Relaxed crystal structures

AgCu2TaTe4 (P-42m), relaxed in r2SCAN+rVV10:
{"group": "P-42m", "cell": {"a": 5.939, "c": 6.281}, "sites": [["Ta", "1a", 0, 0, 0], ["Ag", "1c", 0, 0, 0.5], ["Cu", "2e", 0.5, 0, 0], ["Te", "4n", 0.2631, 0.2631, 0.2374]]}

Ag3VTe4 (P-43m), relaxed in r2SCAN+rVV10:
{"group": "P-43m", "cell": {"a": 6.322}, "sites": [["V", "1a", 0, 0, 0], ["Ag", "3d", 0.5, 0, 0], ["Te", "4e", 0.2396, 0.2396, 0.2396]]}

Ag2WTe4 (I-42m), relaxed in r2SCAN+rVV10:
{"group": "I-42m", "cell": {"a": 6.134, "c": 11.651}, "sites": [["W", "2a", 0, 0, 0], ["Ag", "4c", 0, 0.5, 0], ["Te", "8i", 0.2293, 0.2293, 0.1423]]}

Ag2AuTaTe4 (P-42m), relaxed in r2SCAN+rVV10:
{"group": "P-42m", "cell": {"a": 6.384, "c": 6.152}, "sites": [["Ta", "1a", 0, 0, 0], ["Au", "1c", 0, 0, 0.5], ["Ag", "2e", 0.5, 0, 0], ["Te", "4n", 0.2467, 0.2467, 0.2505]]}

AgAu2TaTe4 (P-42m), relaxed in r2SCAN+rVV10:
{"group": "P-42m", "cell": {"a": 6.195, "c": 6.398}, "sites": [["Ta", "1a", 0, 0, 0], ["Ag", "1c", 0, 0, 0.5], ["Au", "2e", 0.5, 0, 0], ["Te", "4n", 0.2518, 0.2518, 0.2479]]}

AgAu2NbTe4 (P-42m), relaxed in r2SCAN+rVV10:
{"group": "P-42m", "cell": {"a": 6.196, "c": 6.369}, "sites": [["Nb", "1a", 0, 0, 0], ["Ag", "1c", 0, 0, 0.5], ["Au", "2e", 0.5, 0, 0], ["Te", "4n", 0.2528, 0.2528, 0.2487]]}

LiAg3HfTe4 (P-43m), relaxed in r2SCAN+rVV10:
{"group": "P-43m", "cell": {"a": 6.443}, "sites": [["Hf", "1a", 0, 0, 0], ["Li", "1b", 0.5, 0.5, 0.5], ["Ag", "3d", 0.5, 0, 0], ["Te", "4e", 0.2473, 0.2473, 0.2473]]}

AgAu2TaTe4 (Pma2), relaxed in r2SCAN+rVV10:
{"group": "Pma2", "cell": {"a": 8.887, "b": 8.923, "c": 6.192}, "sites": [["Ag", "2a", 0, 0, 0], ["Au", "2b", 0, 0.5, -0.0104], ["Au", "2c", 0.25, 0.7416, 0.4934], ["Ta", "2c", 0.25, 0.7417, -0.006], ["Te", "4d", 0.5006, 0.7462, 0.2457], ["Te", "2c", 0.25, 0.4921, 0.7403], ["Te", "2c", 0.25, 0.9903, 0.7439]]}

AgAu2TaTe4 (P4/n), relaxed in r2SCAN+rVV10:
{"group": "P4/n", "origin": 1, "cell": {"a": 9.821, "c": 6.288}, "sites": [["Ta", "2a", 0, 0, 0], ["Ag", "2b", 0, 0, 0.5], ["Au", "4d", 0.25, 0.25, 0], ["Te", "8g", 0.2212, 0.0365, 0.2434]]}
